Relaxed point defects in NaLiZnO2 (C2/m)

Each is one defect in a periodic cell, named by the atoms that it adds and removes. Nearby atoms may have rearranged, and its site needn't be the most stable one. Unless it was free, the lattice is the bulk crystal's, which may come from another functional.

O in place of one Na atom (Li16Na15O33Zn16, charge -3), relaxed in r2SCAN:
80
Lattice="4.7113 -6.4331 -6.238 -4.7113 -6.4331 6.238 -10.829 0 -0.1828" pbc="T T T"
O -4.017 -6.434 -5.879
O -1.47 -6.437 -5.142
Zn -3.008 -7.75 -4.859
Zn -3.007 -5.121 -4.858
Zn 2.699 -6.435 -4.365
Li -6.406 -8.046 -3.712
Li -6.406 -4.825 -3.712
O -4.49 -8.151 -3.594
O -4.489 -4.718 -3.595
O 0.969 -6.435 -3.51
Li -1.065 -6.436 -3.359
O -6.979 -9.658 -2.766
Li -5.045 -9.714 -2.784
O -6.913 -6.435 -2.776
Li -4.952 -6.435 -2.842
O -6.979 -3.213 -2.766
Li -5.044 -3.155 -2.784
Li 0.403 -8.06 -2.606
Li 0.403 -4.81 -2.606
O -1.44 -8.068 -2.41
O -1.44 -4.803 -2.411
Zn -8.77 -9.725 -2.068
Zn -8.77 -3.147 -2.068
Zn -3.3 -8.122 -1.98
Zn -8.712 -6.435 -1.973
Zn -3.3 -4.747 -1.981
O -9.824 -11.145 -1.426
O -9.824 -1.726 -1.425
O -9.302 -8.084 -1.123
O -3.952 -6.435 -1.103
O -9.304 -4.787 -1.122
O -4.09 -9.74 -1.041
Na -6.681 -8.077 -0.957
Na -6.681 -4.794 -0.956
O -4.091 -3.131 -1.041
Na -6.314 -11.268 -0.949
Na -1.047 -9.834 -0.91
Na -1.046 -3.04 -0.909
Na -6.314 -1.609 -0.948
Na -1.431 -6.434 -0.682
Na -9.653 -9.782 0.613
Na -4.184 -8.054 0.645
Na -9.655 -6.436 0.612
Na -4.184 -4.815 0.645
Na -9.655 -3.091 0.616
O -6.993 -9.783 0.801
O -7.033 -6.436 0.791
O -6.995 -3.089 0.801
Na -4.329 -11.402 0.856
Na -4.325 -1.468 0.856
O -1.339 -11.25 1.018
O -1.339 -1.62 1.018
O -1.473 -8.006 1.061
O -1.473 -4.864 1.061
Zn -7.596 -8.126 1.659
Zn -7.596 -4.745 1.66
Zn -2.128 -9.672 1.781
Zn -2.128 -3.198 1.781
Zn -2.216 -6.436 2.035
O -4.095 -6.435 2.31
O -3.926 -9.718 2.473
Li -11.276 -8.047 2.51
O -9.376 -8.021 2.458
Li -5.959 -6.435 2.511
Li -11.276 -4.824 2.511
O -9.376 -4.85 2.459
O -3.927 -3.152 2.472
Li -5.928 -9.829 2.551
Li -5.929 -3.041 2.55
Li -4.466 -8.008 3.321
Li -4.466 -4.862 3.32
O -6.411 -8.116 3.351
Li -9.811 -6.436 3.369
O -6.411 -4.755 3.351
O -11.819 -6.436 3.553
Zn -8.027 -7.987 4.345
Zn -8.028 -4.883 4.345
Zn -13.457 -6.436 4.685
O -8.894 -6.435 5.106
Na -4.828 -6.435 6.161

O in place of one Na atom (Li16Na15O33Zn16, charge -2, atomic moments summing to 0.9 μB), loosely relaxed in r2SCAN:
80
Lattice="4.7113 -6.4331 -6.238 -4.7113 -6.4331 6.238 -10.829 0 -0.1828" pbc="T T T"
Na -6.027 -6.434 -6.26
O -3.44 -6.435 -6.121
O -1.497 -6.436 -5.09
Zn -2.968 -7.849 -4.782
Zn -2.967 -5.022 -4.781
Zn 2.639 -6.436 -4.408
O -4.519 -8.099 -3.661
Li -6.46 -8.05 -3.703
Li -6.46 -4.821 -3.702
O -4.519 -4.772 -3.66
O 0.911 -6.435 -3.542
Li -1.078 -6.435 -3.313
O -6.995 -9.672 -2.773
Li -5.052 -9.702 -2.801
O -6.943 -6.435 -2.781
Li -5.004 -6.436 -2.823
O -6.994 -3.198 -2.773
Li -5.052 -3.168 -2.801
Li 0.381 -8.064 -2.614
Li 0.381 -4.806 -2.614
O -1.485 -8.067 -2.457
O -1.485 -4.804 -2.457
Zn -8.787 -9.717 -2.06
Zn -8.786 -3.153 -2.06
Zn -3.332 -8.106 -1.957
Zn -8.731 -6.434 -1.997
Zn -3.332 -4.766 -1.957
O -9.76 -11.186 -1.335
O -9.76 -1.685 -1.334
O -4.09 -9.721 -1.064
O -9.326 -8.077 -1.134
O -4.001 -6.436 -1.097
O -9.327 -4.793 -1.134
O -4.09 -3.151 -1.064
Na -6.417 -11.314 -0.989
Na -6.686 -8.081 -0.958
Na -6.685 -4.789 -0.958
Na -6.415 -1.554 -0.988
Na -1.119 -9.835 -0.888
Na -1.119 -3.033 -0.887
Na -1.403 -6.436 -0.707
Na -9.686 -9.683 0.627
Na -9.62 -6.436 0.605
Na -9.686 -3.19 0.627
Na -4.229 -8.045 0.677
Na -4.229 -4.826 0.676
Na -4.354 -11.334 0.818
O -6.921 -9.766 0.819
O -6.96 -6.435 0.806
O -6.921 -3.105 0.819
Na -4.354 -1.538 0.816
O -1.36 -11.25 1.029
O -1.464 -8.034 1.005
O -1.464 -4.837 1.005
O -1.359 -1.621 1.029
Zn -7.557 -8.109 1.675
Zn -7.558 -4.762 1.675
Zn -2.135 -9.665 1.794
Zn -2.135 -3.206 1.793
Zn -2.184 -6.436 1.932
O -9.356 -8.035 2.434
O -4.034 -6.436 2.417
O -9.356 -4.835 2.434
O -3.92 -9.69 2.528
Li -11.267 -8.044 2.477
Li -11.268 -4.826 2.476
O -3.92 -3.181 2.528
Li -5.908 -9.789 2.581
Li -5.933 -6.436 2.573
Li -5.909 -3.082 2.58
Li -9.82 -6.435 3.332
O -6.409 -8.107 3.387
Li -4.474 -8.01 3.4
Li -4.474 -4.861 3.399
O -6.409 -4.764 3.387
O -11.803 -6.435 3.451
Zn -8.057 -7.975 4.341
Zn -8.057 -4.897 4.34
Zn -13.501 -6.435 4.462
O -8.962 -6.435 5.096

O in place of one Li atom (Li15Na16O33Zn16, charge -1), relaxed in r2SCAN:
80
Lattice="4.7113 -6.4331 -6.238 -4.7113 -6.4331 6.238 -10.829 0 -0.1828" pbc="T T T"
Na -4.804 -6.341 -5.638
O -2.121 -6.397 -5.366
Zn -2.664 -8.08 -4.533
Zn -2.732 -4.737 -4.502
Zn 2.624 -6.375 -4.38
O -4.601 -8.169 -4.221
O -4.501 -4.721 -3.753
Li -1.114 -6.406 -3.68
O 0.782 -6.417 -3.686
Li -6.471 -7.886 -3.631
Li -6.378 -4.94 -3.636
O -1.605 -8.05 -2.766
Li 0.321 -8.05 -2.792
O -4.752 -7.661 -2.809
O -7.218 -6.373 -2.751
Li 0.339 -4.793 -2.765
O -6.99 -3.211 -2.751
Li -5.05 -3.18 -2.794
O -6.994 -9.609 -2.747
Li -5.007 -9.59 -2.738
O -1.607 -4.819 -2.717
Zn -8.79 -9.595 -1.98
Zn -8.932 -6.449 -1.98
Zn -3.513 -5.021 -1.989
Zn -8.803 -3.202 -2.009
Zn -3.186 -7.959 -1.642
O -9.404 -11.254 -1.191
O -9.657 -8.047 -1.165
O -9.584 -4.809 -1.168
O -9.456 -1.567 -1.192
Na -6.512 -7.906 -1.079
O -3.983 -3.25 -1.115
Na -0.977 -6.328 -0.959
Na -6.767 -4.823 -0.997
Na -6.717 -11.238 -0.912
O -3.841 -9.668 -0.946
Na -1.471 -3.302 -0.857
Na -6.593 -1.6 -0.92
Na -1.126 -9.671 -0.832
O -3.436 -6.369 -0.537
Na -10.018 -3.319 0.566
Na -4.267 -11.281 0.716
Na -9.838 -9.618 0.704
Na -4.487 -4.638 0.713
Na -4.058 -1.608 0.712
O -6.66 -9.593 0.848
Na -4.441 -8.207 0.825
Na -9.858 -6.437 0.751
O -6.749 -6.4 0.825
O -6.667 -3.263 0.864
O -1.269 -11.251 0.989
O -1.283 -8.032 1.012
O -1.216 -4.807 1.035
O -1.496 -1.602 0.97
Zn -2.348 -6.399 1.308
Zn -7.483 -8.018 1.657
Zn -7.501 -4.813 1.719
Zn -2.011 -9.655 1.839
Zn -2.016 -3.233 1.891
O -9.24 -7.997 2.485
Li -5.78 -9.634 2.64
O -3.828 -9.649 2.583
Li -11.278 -7.93 2.582
Li -5.761 -6.418 2.591
O -3.82 -6.436 2.574
Li -11.236 -4.888 2.617
O -9.23 -4.799 2.562
Li -5.761 -3.247 2.623
O -3.843 -3.22 2.583
O -6.26 -8.027 3.499
Li -4.338 -8.03 3.545
Li -9.709 -6.406 3.527
O -6.228 -4.834 3.532
Li -4.3 -4.835 3.526
O -11.555 -6.417 3.658
Zn -13.417 -6.437 4.078
Zn -8.052 -8.055 4.256
Zn -7.992 -4.823 4.337
O -8.63 -6.451 5.198
Na -5.86 -6.499 5.439

O in place of one Li atom (Li15Na16O33Zn16, charge -3), loosely relaxed in r2SCAN:
80
Lattice="4.7113 -6.4331 -6.238 -4.7113 -6.4331 6.238 -10.829 0 -0.1828" pbc="T T T"
Na -4.777 -6.365 -5.747
O -2.197 -6.409 -5.388
Zn -2.873 -8.055 -4.504
Zn 2.666 -6.307 -4.473
Zn -2.803 -4.738 -4.466
O -4.643 -4.699 -4.138
O -4.701 -7.991 -3.871
Li -6.602 -8.048 -3.794
Li -1.16 -6.42 -3.75
O 0.761 -6.417 -3.728
Li -5.428 -6.097 -3.222
O -7.251 -6.515 -2.929
Li -5.083 -3.425 -2.864
Li -5.055 -9.562 -2.81
Li 0.23 -8.057 -2.848
O -1.702 -8.026 -2.84
Li 0.355 -4.794 -2.838
O -7.031 -9.608 -2.738
O -1.607 -4.799 -2.738
O -7.016 -3.169 -2.586
Zn -8.921 -6.479 -2.082
Zn -8.836 -9.567 -2.029
Zn -3.577 -7.653 -1.908
Zn -8.842 -3.197 -1.945
Zn -3.275 -5.078 -1.661
O -4.909 -6.143 -1.508
O -9.432 -11.253 -1.286
O -4.024 -9.493 -1.157
O -9.733 -8.028 -1.234
O -9.587 -4.853 -1.21
O -9.513 -1.539 -1.21
Na -6.457 -7.836 -1.06
Na -6.758 -4.918 -1.112
Na -0.732 -6.255 -1.026
O -3.822 -3.277 -1.018
Na -6.761 -11.203 -0.874
Na -1.288 -3.193 -0.87
Na -1.588 -9.159 -0.775
Na -6.666 -1.594 -0.849
O -2.727 -6.631 -0.393
Na -10.088 -9.713 0.534
Na -4.499 -4.964 0.646
Na -4.156 -11.176 0.678
O -1.717 -11.174 0.678
Na -9.868 -3.295 0.679
Na -4.034 -1.587 0.693
Na -4.21 -8.156 0.765
Na -9.815 -6.54 0.802
O -6.884 -3.24 0.817
O -6.6 -9.624 0.866
O -6.899 -6.467 0.861
O -1.525 -1.62 0.921
O -1.083 -4.77 1.093
O -1.032 -8.158 1.25
Zn -2.076 -6.49 1.408
Zn -7.518 -8.131 1.668
Zn -7.549 -4.841 1.685
Zn -2.096 -3.295 1.798
Zn -1.822 -9.793 2.034
O -3.794 -6.428 2.515
Li -5.854 -3.218 2.532
O -3.894 -3.211 2.513
Li -5.744 -9.628 2.605
O -3.787 -9.635 2.595
O -9.21 -8.033 2.595
Li -5.819 -6.463 2.561
O -9.27 -4.793 2.561
Li -11.213 -4.861 2.661
Li -11.162 -7.994 2.755
O -6.286 -4.839 3.429
O -6.234 -8.039 3.516
Li -4.325 -8.013 3.5
Li -4.366 -4.802 3.485
Li -9.685 -6.387 3.567
O -11.549 -6.404 3.695
Zn -13.431 -6.42 4.028
Zn -8.052 -8.087 4.277
Zn -8.015 -4.708 4.32
O -8.584 -6.4 5.166
Na -5.958 -6.4 5.341

O in place of one Li atom (Li15Na16O33Zn16, charge -2, atomic moments summing to 0.9 μB), relaxed in r2SCAN:
80
Lattice="4.7113 -6.4331 -6.238 -4.7113 -6.4331 6.238 -10.829 0 -0.1828" pbc="T T T"
Na -4.804 -6.368 -5.707
O -2.148 -6.422 -5.407
Zn -2.713 -4.745 -4.552
Zn -2.84 -8.055 -4.531
Zn 2.726 -6.305 -4.407
O -4.483 -4.748 -3.883
Li -6.583 -8.06 -3.757
O -4.657 -7.98 -3.845
Li -1.113 -6.421 -3.743
O 0.818 -6.414 -3.699
Li -5.351 -6.213 -3.173
Li -5.136 -3.324 -2.861
Li -5.048 -9.571 -2.816
Li 0.286 -8.056 -2.818
O -1.668 -8.009 -2.798
O -7.17 -6.512 -2.844
O -1.588 -4.808 -2.752
Li 0.36 -4.789 -2.805
O -7.023 -9.626 -2.743
O -7.035 -3.135 -2.651
Zn -8.814 -9.591 -1.983
Zn -8.89 -6.456 -2.049
Zn -3.474 -7.77 -1.928
Zn -3.4 -4.954 -1.924
Zn -8.841 -3.176 -1.95
O -4.879 -6.296 -1.385
O -9.444 -11.248 -1.215
O -9.676 -8.029 -1.208
O -9.571 -4.836 -1.194
O -9.542 -1.536 -1.195
O -3.998 -9.528 -1.149
Na -6.728 -4.876 -1.109
O -3.959 -3.259 -1.075
Na -6.519 -7.923 -1.004
Na -0.834 -6.34 -1.018
Na -6.647 -11.226 -0.927
Na -1.351 -3.25 -0.872
Na -6.574 -1.588 -0.888
Na -1.452 -9.427 -0.847
O -2.945 -6.459 -0.434
Na -4.464 -4.842 0.646
Na -4.094 -11.201 0.687
O -1.628 -11.196 0.726
Na -10.03 -9.722 0.66
Na -9.766 -6.491 0.736
Na -9.895 -3.258 0.65
Na -4.008 -1.562 0.708
O -6.619 -9.598 0.832
Na -4.259 -8.161 0.755
O -6.831 -3.224 0.822
O -6.926 -6.446 0.856
O -1.502 -1.62 0.958
O -1.176 -8.098 1.121
O -1.156 -4.778 1.057
Zn -2.166 -6.438 1.43
Zn -7.529 -8.105 1.676
Zn -7.547 -4.81 1.672
Zn -2.093 -3.277 1.84
Zn -1.892 -9.747 1.991
O -9.269 -8.042 2.529
O -3.822 -6.415 2.535
O -9.284 -4.788 2.531
Li -5.832 -3.209 2.544
O -3.894 -3.215 2.537
Li -5.748 -9.622 2.599
O -3.811 -9.625 2.588
Li -5.832 -6.435 2.558
Li -11.227 -4.863 2.614
Li -11.236 -7.951 2.654
O -6.279 -8.036 3.503
Li -4.353 -8.006 3.509
Li -9.723 -6.402 3.501
O -6.292 -4.816 3.464
Li -4.367 -4.807 3.509
O -11.588 -6.398 3.64
Zn -13.449 -6.417 4.076
Zn -8.093 -8.08 4.248
Zn -8.054 -4.756 4.282
O -8.65 -6.416 5.146
Na -5.972 -6.446 5.366

O in place of one Zn atom (Li16Na16O33Zn15, charge -2), loosely relaxed in r2SCAN:
80
Lattice="4.7113 -6.4331 -6.238 -4.7113 -6.4331 6.238 -10.829 0 -0.1828" pbc="T T T"
Na -4.865 -6.5 -5.578
O -2.076 -6.48 -5.427
Zn -2.683 -8.086 -4.508
Zn -2.677 -4.869 -4.515
Zn 2.653 -6.395 -4.135
O -4.484 -8.097 -3.773
Li -6.435 -8.043 -3.759
O 0.779 -6.46 -3.797
Li -6.426 -4.794 -3.801
O -4.471 -4.807 -3.789
Li -1.038 -6.465 -3.65
O -6.788 -6.386 -2.961
Li -4.973 -6.455 -2.859
Li -4.984 -3.215 -2.854
O -7.002 -9.696 -2.847
Li -5.08 -9.655 -2.803
O -6.849 -3.186 -2.826
O -1.569 -8.065 -2.7
Li 0.508 -7.955 -2.652
O -1.578 -4.889 -2.712
Li 0.602 -5.057 -2.528
Zn -8.615 -3.16 -2.087
Zn -8.764 -9.725 -1.996
Zn -3.339 -8.078 -1.906
Zn -3.332 -4.81 -1.922
Na -7.67 -7.261 -1.182
O -8.837 -4.903 -1.173
O -9.432 -11.368 -1.138
O -4.055 -9.694 -1.088
O -9.632 -8.302 -1.065
O -4.008 -6.433 -1.095
O -4.085 -3.207 -1.099
O -9.394 -1.667 -1.138
Na -6.484 -11.19 -0.973
Na -6.493 -4.804 -1.039
Na -0.956 -9.544 -0.883
Na -6.384 -1.623 -0.931
Na -1.233 -6.412 -0.85
Na -1.118 -3.265 -0.781
O -10.288 -4.873 -0.72
Na -4.857 -8.07 0.413
Na -9.736 -6.658 0.544
Na -9.429 -3.246 0.633
Na -9.69 -9.792 0.659
Na -4.168 -11.299 0.764
Na -4.172 -4.815 0.755
Na -4.062 -1.57 0.752
O -1.403 -11.233 0.948
O -6.6 -9.717 0.915
O -6.727 -6.525 0.879
O -6.734 -3.28 0.874
O -1.307 -8.032 0.961
O -1.698 -4.858 0.953
O -1.447 -1.586 0.972
Zn -2.112 -9.619 1.717
Zn -7.427 -8.165 1.699
Zn -7.454 -4.909 1.68
Zn -2.188 -6.529 1.774
Zn -2.089 -3.186 1.847
Li -11.233 -4.871 2.39
O -9.199 -8.052 2.457
Li -11.159 -8.044 2.48
O -9.237 -4.837 2.468
O -3.868 -3.251 2.637
Li -5.742 -3.24 2.623
Li -5.668 -9.759 2.683
O -3.765 -9.732 2.712
Li -5.774 -6.501 2.653
O -3.883 -6.502 2.651
O -11.647 -6.455 3.421
Li -9.722 -6.432 3.381
O -6.262 -4.875 3.536
O -6.248 -8.118 3.566
Li -4.327 -8.092 3.563
Li -4.335 -4.89 3.557
Zn -13.4 -6.492 4.232
Zn -8.026 -8.053 4.3
Zn -8.033 -4.819 4.289
O -8.756 -6.447 5.118
Na -5.945 -6.41 5.521

O in place of one Zn atom (Li16Na16O33Zn15, charge -1, atomic moments summing to 0.9 μB), loosely relaxed in r2SCAN:
80
Lattice="4.7113 -6.4331 -6.238 -4.7113 -6.4331 6.238 -10.829 0 -0.1828" pbc="T T T"
Na -4.917 -6.483 -5.534
O -2.126 -6.473 -5.423
Zn -2.725 -8.095 -4.523
Zn -2.695 -4.852 -4.53
Zn 2.676 -6.406 -4.159
O 0.799 -6.472 -3.844
Li -6.434 -4.783 -3.752
O -4.469 -4.814 -3.757
O -4.51 -8.094 -3.738
Li -6.453 -8.039 -3.658
Li -1.041 -6.493 -3.712
O -6.822 -6.365 -2.908
O -7.006 -9.709 -2.799
Li -5.078 -9.667 -2.767
Li -4.982 -6.458 -2.82
Li -4.953 -3.221 -2.823
O -1.556 -8.076 -2.741
Li 0.492 -7.965 -2.691
Li 0.489 -5.015 -2.736
O -1.511 -4.89 -2.715
O -6.825 -3.208 -2.728
Zn -8.589 -3.068 -2.079
Zn -8.772 -9.699 -1.967
Zn -3.294 -4.83 -1.96
Zn -3.325 -8.108 -1.944
O -9.458 -11.355 -1.132
O -4.016 -9.714 -1.085
O -9.688 -8.28 -1.08
Na -7.789 -7.165 -1.149
O -3.93 -6.448 -1.092
O -3.979 -3.221 -1.088
O -9.462 -1.657 -1.131
O -8.894 -4.858 -1
Na -6.371 -4.787 -1.005
Na -6.505 -11.197 -0.939
Na -0.97 -9.589 -0.917
Na -1.28 -6.514 -0.881
O -10.268 -4.934 -0.877
Na -6.337 -1.586 -0.898
Na -1.181 -3.2 -0.831
Na -4.915 -8.062 0.327
Na -9.931 -6.742 0.62
Na -4.154 -11.343 0.693
Na -9.751 -9.798 0.663
Na -9.638 -3.135 0.705
Na -4.005 -1.62 0.731
Na -4.101 -4.856 0.753
O -6.778 -3.276 0.834
O -6.612 -9.707 0.915
O -6.744 -6.501 0.852
O -1.368 -11.237 0.963
O -1.266 -8.051 1.004
O -1.498 -4.878 0.985
O -1.378 -1.603 1.002
Zn -2.12 -9.631 1.69
Zn -7.446 -8.139 1.675
Zn -7.493 -4.893 1.661
Zn -2.121 -6.533 1.825
Zn -2.026 -3.205 1.871
O -9.272 -4.839 2.446
O -9.214 -8.064 2.464
Li -11.221 -4.878 2.493
Li -5.671 -9.722 2.644
Li -11.167 -8.085 2.556
Li -5.762 -6.477 2.607
O -3.847 -6.479 2.627
O -3.828 -3.263 2.584
Li -5.731 -3.248 2.565
O -3.733 -9.741 2.741
Li -9.722 -6.438 3.389
O -6.231 -8.095 3.532
Li -4.324 -8.07 3.529
O -11.656 -6.476 3.463
O -6.245 -4.864 3.508
Li -4.315 -4.875 3.536
Zn -8.007 -8.039 4.267
Zn -13.414 -6.479 4.274
Zn -8.009 -4.84 4.262
O -8.743 -6.453 5.102
Na -5.868 -6.41 5.495

Na in place of one O atom (Li16Na17O31Zn16, charge +1), loosely relaxed in r2SCAN:
80
Lattice="4.7113 -6.4331 -6.238 -4.7113 -6.4331 6.238 -10.829 0 -0.1828" pbc="T T T"
Na -5.125 -6.43 -5.594
Zn -2.729 -7.758 -4.505
Zn -2.728 -5.106 -4.508
Zn 2.657 -6.433 -4.354
O -4.542 -8.022 -3.753
O -4.54 -4.844 -3.754
Li -6.488 -8.039 -3.744
Li -6.487 -4.827 -3.743
O 0.851 -6.432 -3.585
Li -0.999 -6.432 -3.362
Li -5.013 -9.617 -2.925
Li -5.01 -3.248 -2.928
O -6.984 -9.614 -2.814
O -6.994 -6.432 -2.796
Li -5.048 -6.433 -2.825
O -6.983 -3.252 -2.814
Li 0.369 -8.08 -2.638
O -1.577 -8.03 -2.59
O -1.576 -4.835 -2.59
Li 0.37 -4.784 -2.638
Zn -8.779 -9.693 -2.028
Zn -8.818 -6.432 -2.015
Zn -8.777 -3.17 -2.027
Zn -3.395 -8.045 -1.914
Zn -3.393 -4.821 -1.917
O -9.53 -11.258 -1.153
O -9.529 -1.605 -1.152
O -4.146 -9.646 -1.063
O -9.374 -8.062 -1.127
O -4.121 -6.432 -1.059
O -9.372 -4.801 -1.127
O -4.141 -3.219 -1.063
Na -6.242 -10.471 -0.919
Na -6.678 -7.857 -0.945
Na -6.674 -5.017 -0.941
Na -6.237 -2.414 -0.92
Na -1.09 -9.658 -0.786
Na -1.322 -6.433 -0.751
Na -1.094 -3.209 -0.787
Na -9.441 -9.691 0.648
Na -9.681 -6.431 0.646
Na -9.443 -3.172 0.649
Na -4.019 -11.222 0.847
Na -4.242 -8.009 0.776
Na -4.239 -4.857 0.776
Na -4.015 -1.645 0.849
O -6.79 -6.433 0.916
O -1.466 -11.263 0.963
O -6.903 -9.739 1.005
O -1.406 -8.016 0.993
O -1.406 -4.85 0.994
O -6.904 -3.125 1.007
O -1.465 -1.602 0.961
Zn -2.057 -9.62 1.845
Zn -7.478 -8.046 1.78
Zn -7.479 -4.82 1.778
Zn -2.058 -3.244 1.844
Zn -2.098 -6.433 1.881
Li -11.208 -8.038 2.531
O -9.278 -8.028 2.525
Li -11.208 -4.828 2.53
O -9.277 -4.837 2.525
O -3.867 -9.642 2.615
Li -5.81 -6.432 2.648
O -3.892 -6.432 2.621
O -3.867 -3.223 2.615
Li -5.849 -9.699 2.655
Li -5.849 -3.166 2.654
Li -9.77 -6.432 3.387
Li -4.397 -8.045 3.545
O -11.715 -6.432 3.503
Li -4.398 -4.82 3.544
O -6.332 -8.037 3.59
O -6.333 -4.827 3.589
Zn -13.533 -6.431 4.243
Zn -8.11 -8.043 4.344
Zn -8.111 -4.822 4.345
O -8.886 -6.434 5.227
Na -5.92 -6.431 5.401
Na -11.106 -6.448 5.645

Na in place of one O atom (Li16Na17O31Zn16, charge +3), relaxed in r2SCAN:
80
Lattice="4.7113 -6.4331 -6.238 -4.7113 -6.4331 6.238 -10.829 0 -0.1828" pbc="T T T"
Na -5.924 -6.414 -6.024
Na -3.732 -6.444 -5.567
Zn 2.512 -6.435 -4.336
O -4.568 -4.892 -3.951
O -4.563 -7.981 -3.945
Li -6.521 -8.013 -3.796
Li -6.527 -4.854 -3.794
O 0.712 -6.435 -3.684
Li -1.116 -6.436 -3.389
Li -5.044 -9.541 -2.902
Li -5.011 -6.434 -2.93
Li -5.045 -3.329 -2.905
O -6.933 -9.615 -2.849
O -6.979 -6.434 -2.844
O -6.936 -3.252 -2.848
O -1.64 -8.082 -2.695
Li 0.42 -8.045 -2.69
O -1.641 -4.787 -2.7
Li 0.417 -4.823 -2.693
Zn -8.686 -9.631 -1.972
Zn -8.689 -3.238 -1.971
Zn -8.67 -6.431 -1.939
Zn -3.283 -7.962 -1.695
Zn -3.283 -4.905 -1.699
O -9.442 -8.015 -1.152
O -9.451 -4.851 -1.152
Na -6.367 -10.97 -1.066
O -4.127 -9.601 -1.13
O -4.225 -6.433 -1.079
O -4.13 -3.27 -1.132
Na -6.368 -1.9 -1.064
O -9.196 -11.302 -1.043
Na -6.367 -7.963 -0.99
Na -6.366 -4.901 -0.985
O -9.196 -1.565 -1.041
Na -1.3 -9.689 -0.834
Na -1.295 -3.179 -0.831
Na -0.785 -6.434 -0.715
Na -9.836 -9.589 0.554
Na -9.834 -3.271 0.559
Na -9.475 -6.434 0.683
Na -4.144 -11.136 0.766
Na -4.146 -1.735 0.766
O -1.502 -11.29 0.932
O -6.5 -9.621 0.913
O -1.382 -8.059 0.905
Na -4.327 -8.036 0.885
O -6.627 -6.435 0.878
Na -4.32 -4.837 0.886
O -1.387 -4.811 0.906
O -6.501 -3.244 0.919
O -1.494 -1.574 0.931
Zn -7.36 -7.994 1.715
Zn -7.358 -4.875 1.714
Zn -2.049 -6.436 1.769
Zn -2.051 -9.622 1.853
Zn -2.048 -3.243 1.852
Zn -7.581 -10.679 1.992
Zn -7.578 -2.191 2.002
O -9.179 -8.11 2.415
Li -11.155 -8.047 2.448
Li -11.155 -4.821 2.447
O -9.177 -4.759 2.415
Li -5.624 -9.585 2.704
O -3.788 -9.615 2.712
Li -5.71 -6.434 2.719
O -3.784 -6.436 2.673
Li -5.619 -3.285 2.706
O -3.784 -3.253 2.712
O -11.577 -6.434 3.351
Li -9.726 -6.435 3.363
O -6.294 -8.037 3.606
O -6.293 -4.833 3.607
Li -4.265 -8.001 3.68
Li -4.262 -4.869 3.68
Zn -8.167 -8.103 4.235
Zn -13.307 -6.435 4.161
Zn -8.164 -4.769 4.237
O -8.852 -6.436 5.116
Na -6.525 -6.438 5.353

Na in place of one O atom (Li16Na17O31Zn16, charge +2, atomic moments summing to 0.4 μB), relaxed in r2SCAN:
80
Lattice="4.7113 -6.4331 -6.238 -4.7113 -6.4331 6.238 -10.829 0 -0.1828" pbc="T T T"
Na -5.946 -6.418 -6.015
Na -3.772 -6.437 -5.677
Zn -2.715 -8.351 -4.302
Zn 2.53 -6.436 -4.322
Zn -2.719 -4.519 -4.306
O -4.537 -8.005 -3.934
O -4.543 -4.864 -3.942
Li -6.496 -8.023 -3.786
Li -6.501 -4.843 -3.784
O 0.763 -6.435 -3.603
Li -1.105 -6.435 -3.453
Li -4.986 -6.432 -2.953
Li -5.018 -9.555 -2.913
Li -5.019 -3.314 -2.916
O -6.934 -9.627 -2.843
O -6.964 -6.434 -2.841
O -6.937 -3.24 -2.842
Li 0.415 -8.054 -2.658
Li 0.413 -4.815 -2.66
O -1.587 -8.076 -2.614
O -1.588 -4.793 -2.618
Zn -8.694 -9.649 -1.987
Zn -8.696 -3.219 -1.986
Zn -8.681 -6.432 -1.95
Zn -3.294 -7.978 -1.722
Zn -3.291 -4.889 -1.719
O -9.287 -11.306 -1.092
O -4.132 -9.608 -1.117
O -9.409 -8.032 -1.135
O -4.219 -6.433 -1.09
O -9.415 -4.835 -1.135
O -4.134 -3.261 -1.119
O -9.287 -1.561 -1.09
Na -6.365 -11.016 -1.032
Na -6.406 -7.966 -0.988
Na -6.393 -4.903 -0.99
Na -6.364 -1.857 -1.03
Na -1.256 -9.692 -0.81
Na -0.838 -6.434 -0.765
Na -1.242 -3.177 -0.813
Na -9.709 -9.619 0.589
Na -9.708 -3.245 0.591
Na -9.466 -6.434 0.679
Na -4.181 -11.163 0.784
Na -4.187 -1.709 0.784
O -1.493 -11.295 0.943
O -6.532 -9.612 0.931
Na -4.347 -8.05 0.865
O -1.396 -8.056 0.907
O -6.687 -6.435 0.889
Na -4.343 -4.817 0.868
O -1.4 -4.811 0.906
O -6.531 -3.259 0.933
O -1.485 -1.572 0.942
Zn -7.39 -8.03 1.715
Zn -2.072 -6.435 1.746
Zn -7.389 -4.841 1.716
Zn -2.057 -9.627 1.847
Zn -2.054 -3.238 1.847
O -9.202 -8.085 2.436
Li -11.162 -8.044 2.446
Li -11.162 -4.824 2.445
O -9.201 -4.784 2.436
O -3.817 -6.435 2.631
Li -5.657 -9.587 2.718
O -3.802 -9.62 2.696
Li -5.752 -6.435 2.696
Li -5.655 -3.284 2.721
O -3.8 -3.248 2.696
O -11.604 -6.434 3.348
Li -9.74 -6.434 3.376
O -6.295 -8.035 3.617
O -6.294 -4.836 3.618
Li -4.3 -7.998 3.659
Li -4.299 -4.87 3.659
Zn -13.35 -6.434 4.123
Zn -8.161 -8.102 4.243
Zn -8.16 -4.768 4.244
O -8.825 -6.435 5.121
Na -6.518 -6.437 5.347
